Relaxed structures: I-42d AgAlTe2(101) on Fm-3m HfO2(111)

2 cells of AgAlTe2(101) on 8 of HfO2(111), with [010] along [1-21]; the film is strained by +4.8% and −2.6% in the plane and −0.5% along its normal. The learned potential PET-MAD placed the film on the substrate, for up to three pairs of terminations. DFT then relaxed up to 6 Å on each side of the interface, with the rest of the substrate held and the rest of the film rigid, and the same atoms of each slab alone.

The interface (16 Ag, 16 Al, 56 Hf, 112 O and 32 Te atoms), relaxed in r2SCAN+rVV10:
232
Lattice="0 6.1702 0 -14.2494 0 0 0 0 56" pbc="T T F"
O -14.248 2.056 6.884
O -10.685 2.056 6.884
O -7.123 2.056 6.884
O -3.56 2.056 6.884
O -12.466 5.141 6.884
O -8.904 5.141 6.884
O -5.342 5.141 6.884
O -1.779 5.141 6.884
Hf -12.471 3.079 7.683
Hf -8.909 3.079 7.683
Hf -5.346 3.079 7.683
Hf -1.784 3.079 7.683
Hf -10.69 6.164 7.683
Hf -7.128 6.164 7.683
Hf -3.565 6.164 7.683
Hf -0.003 6.164 7.683
O -12.467 1.027 8.415
O -8.905 1.027 8.415
O -5.343 1.027 8.415
O -1.78 1.027 8.415
O -10.686 4.112 8.415
O -7.124 4.112 8.415
O -3.561 4.112 8.415
O 0.001 4.112 8.415
O -12.468 3.083 9.817
O -8.906 3.083 9.817
O -5.343 3.083 9.817
O -1.781 3.083 9.817
O -10.687 6.168 9.817
O -7.125 6.168 9.817
O -3.562 6.168 9.817
O 0 6.168 9.817
Hf -12.474 1.026 10.559
Hf -8.912 1.026 10.559
Hf -5.35 1.026 10.559
Hf -1.787 1.026 10.559
Hf -10.693 4.111 10.559
Hf -7.131 4.111 10.559
Hf -3.568 4.111 10.559
Hf -0.006 4.111 10.559
O -10.687 2.055 11.287
O -7.125 2.055 11.287
O -3.563 2.055 11.287
O 0 2.055 11.287
O -12.469 5.14 11.287
O -8.906 5.14 11.287
O -5.344 5.14 11.287
O -1.782 5.14 11.287
O -12.468 1.028 12.754
O -8.906 1.028 12.754
O -5.343 1.028 12.754
O -1.781 1.028 12.754
O -10.687 4.114 12.754
O -7.125 4.114 12.754
O -3.562 4.114 12.754
O 0 4.114 12.754
Hf -10.687 2.057 13.481
Hf -7.125 2.057 13.481
Hf -3.562 2.057 13.481
Hf 0 2.057 13.481
Hf -12.468 5.142 13.481
Hf -8.906 5.142 13.481
Hf -5.343 5.142 13.481
Hf -1.781 5.142 13.481
O -10.687 0 14.208
O -7.125 0 14.208
O -3.562 0 14.208
O 0 0 14.208
O -12.468 3.085 14.208
O -8.906 3.085 14.208
O -5.343 3.085 14.208
O -1.781 3.085 14.208
O -10.687 2.057 15.663
O -7.125 2.057 15.663
O -3.562 2.057 15.663
O 0 2.057 15.663
O -12.468 5.142 15.663
O -8.906 5.142 15.663
O -5.343 5.142 15.663
O -1.781 5.142 15.663
Hf -10.687 0 16.39
Hf -7.125 0 16.39
Hf -3.562 0 16.39
Hf 0 0 16.39
Hf -12.468 3.085 16.39
Hf -8.906 3.085 16.39
Hf -5.343 3.085 16.39
Hf -1.781 3.085 16.39
O -12.468 1.028 17.117
O -8.906 1.028 17.117
O -5.343 1.028 17.117
O -1.781 1.028 17.117
O -10.687 4.114 17.117
O -7.125 4.114 17.117
O -3.562 4.114 17.117
O 0 4.114 17.117
O -10.687 0 18.571
O -7.125 0 18.571
O -3.562 0 18.571
O 0 0 18.571
O -12.468 3.085 18.571
O -8.906 3.085 18.571
O -5.343 3.085 18.571
O -1.781 3.085 18.571
Hf -12.468 1.028 19.299
Hf -8.906 1.028 19.299
Hf -5.343 1.028 19.299
Hf -1.781 1.028 19.299
Hf -10.687 4.114 19.299
Hf -7.125 4.114 19.299
Hf -3.562 4.114 19.299
Hf 0 4.114 19.299
O -10.687 2.057 20.026
O -7.125 2.057 20.026
O -3.562 2.057 20.026
O 0 2.057 20.026
O -12.468 5.142 20.026
O -8.906 5.142 20.026
O -5.343 5.142 20.026
O -1.781 5.142 20.026
O -5.329 1.001 21.446
O -12.41 0.955 21.482
O -8.917 0.959 21.468
O -1.842 0.984 21.47
O -14.242 4.182 21.484
O -10.677 4.154 21.541
O -3.587 4.157 21.53
O -7.11 4.205 21.568
Hf -10.676 2.04 22.247
Hf -3.559 2.05 22.183
Hf -14.228 2.057 22.215
Hf -7.171 2.112 22.187
Hf -12.459 5.123 22.198
Hf -1.771 5.143 22.172
Hf -8.886 5.123 22.337
Hf -5.368 5.194 22.277
O -0.021 0.093 22.944
O -12.501 3.011 22.875
O -8.919 2.994 22.884
O -5.329 3.008 22.945
O -1.726 3.07 22.862
O -3.669 0.034 23.069
O -7.109 0.238 23.052
O -10.603 6.151 23.119
O -3.427 2.155 24.331
O -12.594 5.033 24.268
O -1.788 5.125 24.255
O -10.802 2.14 24.414
O -0.031 2.128 24.42
O -8.552 4.918 24.468
O -5.583 5.029 24.477
O -7.113 2.346 24.679
Hf -5.113 3.062 25.025
Hf -1.715 3.19 25.041
Hf -3.507 0.008 25.15
Hf -12.527 3.126 25.127
Hf -0.032 6.166 25.063
Hf -7.124 0.285 25.16
Hf -10.79 6.146 25.189
Hf -9.086 3.044 25.276
O -9.02 0.9 25.716
O -12.512 0.875 25.781
O -5.185 1.095 25.754
O -10.847 4.206 25.849
O -1.794 0.932 25.919
O -3.5 4.204 25.851
O -0.113 4.253 25.903
O -8.523 3.254 27.099
Te -6.35 5.436 27.98
Te -13.143 2.377 28.283
Al -8.446 4.007 28.625
Te -3.49 2.472 28.889
Te -10.528 5.627 28.969
Al -1.133 1.419 29.083
Al -5.559 1.014 29.803
Al -12.549 4.29 29.937
Te -0.595 5.539 30.531
Te -7.628 2.463 30.579
Ag -9.906 0.958 31.195
Ag -2.853 3.955 31.156
Te -4.829 5.774 31.92
Te -11.953 2.718 31.972
Ag -14.107 1.073 32.627
Ag -6.979 4.184 32.658
Te -2.1 2.554 33.451
Te -9.225 5.639 33.451
Al -4.196 1.051 34.055
Al -11.321 4.136 34.055
Te -6.364 2.423 34.736
Te -13.489 5.508 34.736
Al -8.516 1.043 35.43
Al -1.391 4.128 35.43
Te -10.596 2.569 36.036
Te -3.471 5.654 36.036
Ag -12.826 1.076 36.811
Ag -5.702 4.161 36.811
Te -0.748 2.68 37.528
Te -7.873 5.766 37.528
Ag -2.938 1.099 38.242
Ag -10.062 4.184 38.242
Te -5.196 2.554 39.031
Te -12.32 5.639 39.031
Al -7.292 1.051 39.635
Al -0.167 4.136 39.635
Te -9.46 2.423 40.316
Te -2.335 5.508 40.316
Al -11.611 1.043 41.01
Al -4.487 4.128 41.01
Te -13.692 2.569 41.616
Te -6.567 5.654 41.616
Ag -1.673 1.076 42.391
Ag -8.797 4.161 42.391
Te -3.844 2.68 43.108
Te -10.969 5.766 43.108
Ag -6.034 1.099 43.822
Ag -13.158 4.184 43.822
Te -8.237 2.568 44.629
Te -1.112 5.653 44.629
Al -10.303 1.033 45.205
Al -3.178 4.118 45.205
Te -12.482 2.411 45.857
Te -5.358 5.496 45.857
Al -0.354 0.984 46.682
Al -7.478 4.069 46.682
Te -2.588 2.418 47.139
Te -9.713 5.503 47.139
Ag -5.311 1.455 47.563
Ag -12.436 4.54 47.563
Ag -8.237 1.249 48.195
Ag -1.112 4.334 48.195
Te -13.867 0.158 49.02
Te -6.742 3.243 49.02

The strained slab of I-42d AgAlTe2(101) alone (16 Ag, 16 Al and 32 Te atoms), relaxed in r2SCAN+rVV10:
64
Lattice="0 6.1702 0 -14.2494 0 0 0 0 34.56" pbc="T T F"
Te -13.457 2.514 6.748
Te -6.332 5.599 6.748
Te -3.473 2.448 7.679
Te -10.598 5.533 7.679
Al -1.115 1.439 8.029
Al -8.24 4.524 8.029
Al -5.485 1.002 8.624
Al -12.61 4.087 8.624
Te -7.666 2.412 9.376
Te -0.541 5.497 9.376
Ag -9.941 0.849 9.928
Ag -2.816 3.934 9.928
Te -11.955 2.644 10.739
Te -4.83 5.73 10.739
Ag -14.125 1.062 11.443
Ag -7.001 4.147 11.443
Te -2.129 2.511 12.246
Te -9.254 5.596 12.246
Al -4.225 1.007 12.85
Al -11.35 4.092 12.85
Te -6.393 2.38 13.531
Te -13.518 5.465 13.531
Al -8.545 1 14.225
Al -1.42 4.085 14.225
Te -10.625 2.526 14.831
Te -3.501 5.611 14.831
Ag -12.855 1.032 15.607
Ag -5.731 4.117 15.607
Te -0.778 2.637 16.323
Te -7.902 5.722 16.323
Ag -2.967 1.055 17.037
Ag -10.092 4.14 17.037
Te -5.225 2.511 17.827
Te -12.35 5.596 17.827
Al -7.321 1.007 18.43
Al -0.197 4.092 18.43
Te -9.489 2.38 19.111
Te -2.365 5.465 19.111
Al -11.641 1 19.805
Al -4.516 4.085 19.805
Te -13.721 2.526 20.411
Te -6.596 5.611 20.411
Ag -1.702 1.032 21.187
Ag -8.827 4.117 21.187
Te -3.873 2.637 21.903
Te -10.998 5.722 21.903
Ag -6.063 1.055 22.617
Ag -13.188 4.14 22.617
Te -8.266 2.525 23.424
Te -1.141 5.61 23.424
Al -10.332 0.989 24
Al -3.207 4.075 24
Te -12.512 2.368 24.653
Te -5.387 5.453 24.653
Al -0.383 0.941 25.477
Al -7.508 4.026 25.477
Te -2.617 2.375 25.934
Te -9.742 5.46 25.934
Ag -5.341 1.411 26.358
Ag -12.465 4.496 26.358
Ag -8.266 1.206 26.99
Ag -1.141 4.291 26.99
Te -13.896 0.115 27.815
Te -6.771 3.2 27.815

The interface (16 Ag, 16 Al, 56 Hf, 112 O and 32 Te atoms), relaxed in r2SCAN+rVV10:
232
Lattice="0 6.1702 0 -14.2494 0 0 0 0 56" pbc="T T F"
O -14.248 2.056 6.802
O -10.685 2.056 6.802
O -7.123 2.056 6.802
O -3.56 2.056 6.802
O -12.466 5.141 6.802
O -8.904 5.141 6.802
O -5.342 5.141 6.802
O -1.779 5.141 6.802
Hf -12.471 3.079 7.601
Hf -8.909 3.079 7.601
Hf -5.346 3.079 7.601
Hf -1.784 3.079 7.601
Hf -10.69 6.164 7.601
Hf -7.128 6.164 7.601
Hf -3.565 6.164 7.601
Hf -0.003 6.164 7.601
O -12.467 1.027 8.333
O -8.905 1.027 8.333
O -5.343 1.027 8.333
O -1.78 1.027 8.333
O -10.686 4.112 8.333
O -7.124 4.112 8.333
O -3.561 4.112 8.333
O 0.001 4.112 8.333
O -12.468 3.083 9.734
O -8.906 3.083 9.734
O -5.343 3.083 9.734
O -1.781 3.083 9.734
O -10.687 6.168 9.734
O -7.125 6.168 9.734
O -3.562 6.168 9.734
O 0 6.168 9.734
Hf -12.474 1.026 10.476
Hf -8.912 1.026 10.476
Hf -5.35 1.026 10.476
Hf -1.787 1.026 10.476
Hf -10.693 4.111 10.476
Hf -7.131 4.111 10.476
Hf -3.568 4.111 10.476
Hf -0.006 4.111 10.476
O -10.687 2.055 11.204
O -7.125 2.055 11.204
O -3.563 2.055 11.204
O 0 2.055 11.204
O -12.469 5.14 11.204
O -8.906 5.14 11.204
O -5.344 5.14 11.204
O -1.782 5.14 11.204
O -12.468 1.028 12.672
O -8.906 1.028 12.672
O -5.343 1.028 12.672
O -1.781 1.028 12.672
O -10.687 4.114 12.672
O -7.125 4.114 12.672
O -3.562 4.114 12.672
O 0 4.114 12.672
Hf -10.687 2.057 13.399
Hf -7.125 2.057 13.399
Hf -3.562 2.057 13.399
Hf 0 2.057 13.399
Hf -12.468 5.142 13.399
Hf -8.906 5.142 13.399
Hf -5.343 5.142 13.399
Hf -1.781 5.142 13.399
O -10.687 0 14.126
O -7.125 0 14.126
O -3.562 0 14.126
O 0 0 14.126
O -12.468 3.085 14.126
O -8.906 3.085 14.126
O -5.343 3.085 14.126
O -1.781 3.085 14.126
O -10.687 2.057 15.58
O -7.125 2.057 15.58
O -3.562 2.057 15.58
O 0 2.057 15.58
O -12.468 5.142 15.58
O -8.906 5.142 15.58
O -5.343 5.142 15.58
O -1.781 5.142 15.58
Hf -10.687 0 16.308
Hf -7.125 0 16.308
Hf -3.562 0 16.308
Hf 0 0 16.308
Hf -12.468 3.085 16.308
Hf -8.906 3.085 16.308
Hf -5.343 3.085 16.308
Hf -1.781 3.085 16.308
O -12.468 1.028 17.035
O -8.906 1.028 17.035
O -5.343 1.028 17.035
O -1.781 1.028 17.035
O -10.687 4.114 17.035
O -7.125 4.114 17.035
O -3.562 4.114 17.035
O 0 4.114 17.035
O -10.687 0 18.489
O -7.125 0 18.489
O -3.562 0 18.489
O 0 0 18.489
O -12.468 3.085 18.489
O -8.906 3.085 18.489
O -5.343 3.085 18.489
O -1.781 3.085 18.489
Hf -12.468 1.028 19.216
Hf -8.906 1.028 19.216
Hf -5.343 1.028 19.216
Hf -1.781 1.028 19.216
Hf -10.687 4.114 19.216
Hf -7.125 4.114 19.216
Hf -3.562 4.114 19.216
Hf 0 4.114 19.216
O -10.687 2.057 19.943
O -7.125 2.057 19.943
O -3.562 2.057 19.943
O 0 2.057 19.943
O -12.468 5.142 19.943
O -8.906 5.142 19.943
O -5.343 5.142 19.943
O -1.781 5.142 19.943
O -12.464 1.034 21.43
O -5.34 1.022 21.412
O -1.786 1.001 21.402
O -8.911 1.05 21.409
O -10.694 4.104 21.411
O -7.124 4.105 21.414
O -3.56 4.128 21.414
O 0 4.129 21.411
Hf -10.695 2.058 22.141
Hf -7.114 2.056 22.128
Hf -8.905 5.148 22.145
Hf -5.347 5.14 22.135
Hf -1.783 5.12 22.138
Hf -12.466 5.15 22.138
Hf -3.543 2.056 22.154
Hf -0.022 2.063 22.16
O -7.141 0.004 22.858
O -3.565 0.006 22.916
O -0.019 0.011 22.893
O -1.774 3.045 22.858
O -12.498 3.118 22.891
O -8.918 3.098 22.91
O -5.319 3.085 22.864
O -10.653 6.154 22.872
O -10.757 2.026 24.27
O -7.079 2.046 24.252
O -3.546 2.095 24.316
O -0.003 2.072 24.338
O -1.774 5.048 24.276
O -5.409 5.13 24.272
O -12.438 5.206 24.283
O -8.88 5.173 24.323
Hf -10.669 0.012 25.014
Hf -7.115 0.053 24.997
Hf -12.477 3.124 25.017
Hf -8.918 3.095 25.019
Hf -5.334 3.09 25.004
Hf -0.035 6.144 25.005
Hf -3.583 6.15 25.027
Hf -1.793 3.085 25.107
O -1.817 0.915 25.724
O -8.896 1.125 25.719
O -5.333 1.011 25.815
O -7.119 4.031 25.845
O -10.686 4.09 25.779
O -14.185 4.174 25.801
O -3.615 4.16 25.813
O -12.467 1.047 25.923
Ag -13.506 1.037 28.036
Te -1.512 2.523 28.289
Ag -7.245 3.799 28.34
Te -9.012 5.789 28.369
Ag -3.395 1.014 29.477
Ag -10.524 4.028 29.709
Te -5.953 2.087 29.905
Te -13.045 5.251 29.903
Al -8.086 0.562 30.55
Al -0.931 3.758 30.466
Te -3.096 5.114 31.221
Te -10.2 1.962 31.36
Al -12.418 0.653 31.924
Al -5.249 3.715 31.889
Te -0.21 2.222 32.495
Te -7.292 5.24 32.549
Ag -2.409 0.701 33.299
Ag -9.534 3.786 33.299
Te -4.581 2.305 34.015
Te -11.706 5.391 34.015
Ag -6.77 0.724 34.73
Ag -13.895 3.809 34.73
Te -9.028 2.179 35.519
Te -1.903 5.264 35.519
Al -11.125 0.676 36.122
Al -4 3.761 36.122
Te -13.293 2.048 36.804
Te -6.168 5.133 36.804
Al -1.195 0.668 37.498
Al -8.319 3.753 37.498
Te -3.275 2.194 38.103
Te -10.4 5.279 38.103
Ag -5.505 0.701 38.879
Ag -12.63 3.786 38.879
Te -7.677 2.305 39.596
Te -0.552 5.391 39.596
Ag -9.866 0.724 40.31
Ag -2.741 3.809 40.31
Te -12.124 2.179 41.099
Te -4.999 5.264 41.099
Al -14.22 0.676 41.703
Al -7.096 3.761 41.703
Te -2.139 2.048 42.384
Te -9.264 5.133 42.384
Al -4.29 0.668 43.078
Al -11.415 3.753 43.078
Te -6.371 2.194 43.683
Te -13.495 5.279 43.683
Ag -8.623 0.746 44.448
Ag -1.499 3.831 44.448
Te -10.79 2.324 45.187
Te -3.666 5.409 45.187
Ag -12.807 0.535 45.996
Ag -5.683 3.62 45.996
Te -0.838 2.094 46.533
Te -7.963 5.179 46.533
Al -3.014 0.68 47.307
Al -10.139 3.766 47.307
Al -7.373 1.104 47.907
Al -0.249 4.189 47.907
Te -5.028 2.131 48.264
Te -12.153 5.216 48.264
Te -9.303 2.173 49.176
Te -2.178 5.258 49.176

The strained slab of I-42d AgAlTe2(101) alone (16 Ag, 16 Al and 32 Te atoms), relaxed in r2SCAN+rVV10:
64
Lattice="0 6.1702 0 -14.2494 0 0 0 0 34.56" pbc="T T F"
Te -1.75 2.86 6.751
Te -8.875 5.946 6.752
Ag -0.246 0.857 7.508
Ag -7.374 3.941 7.511
Ag -3.17 1.062 8.198
Ag -10.297 4.148 8.198
Te -5.9 2.059 8.617
Te -13.025 5.144 8.618
Al -8.118 0.607 9.08
Al -0.994 3.692 9.08
Te -10.235 2.04 9.907
Te -3.11 5.124 9.908
Al -12.422 0.664 10.559
Al -5.298 3.749 10.559
Te -0.235 2.207 11.148
Te -7.36 5.292 11.148
Ag -2.43 0.713 11.94
Ag -9.555 3.798 11.94
Te -4.602 2.318 12.656
Te -11.727 5.403 12.656
Ag -6.791 0.736 13.37
Ag -13.916 3.821 13.37
Te -9.049 2.191 14.159
Te -1.925 5.277 14.159
Al -11.146 0.688 14.763
Al -4.021 3.773 14.763
Te -13.314 2.061 15.444
Te -6.189 5.146 15.444
Al -1.216 0.68 16.138
Al -8.34 3.765 16.138
Te -3.296 2.206 16.744
Te -10.421 5.291 16.744
Ag -5.526 0.713 17.52
Ag -12.651 3.798 17.52
Te -7.698 2.318 18.236
Te -0.573 5.403 18.236
Ag -9.887 0.736 18.95
Ag -2.762 3.821 18.95
Te -12.145 2.191 19.739
Te -5.02 5.277 19.739
Al -14.241 0.688 20.343
Al -7.117 3.773 20.343
Te -2.16 2.061 21.024
Te -9.285 5.146 21.024
Al -4.311 0.68 21.718
Al -11.436 3.765 21.718
Te -6.392 2.206 22.324
Te -13.516 5.291 22.324
Ag -8.644 0.758 23.088
Ag -1.52 3.843 23.088
Te -10.811 2.336 23.827
Te -3.687 5.421 23.827
Ag -12.828 0.547 24.636
Ag -5.704 3.632 24.636
Te -0.859 2.106 25.174
Te -7.984 5.191 25.174
Al -3.035 0.693 25.947
Al -10.16 3.778 25.947
Al -7.394 1.116 26.548
Al -0.27 4.202 26.548
Te -5.049 2.143 26.905
Te -12.174 5.228 26.905
Te -9.324 2.186 27.817
Te -2.199 5.271 27.817
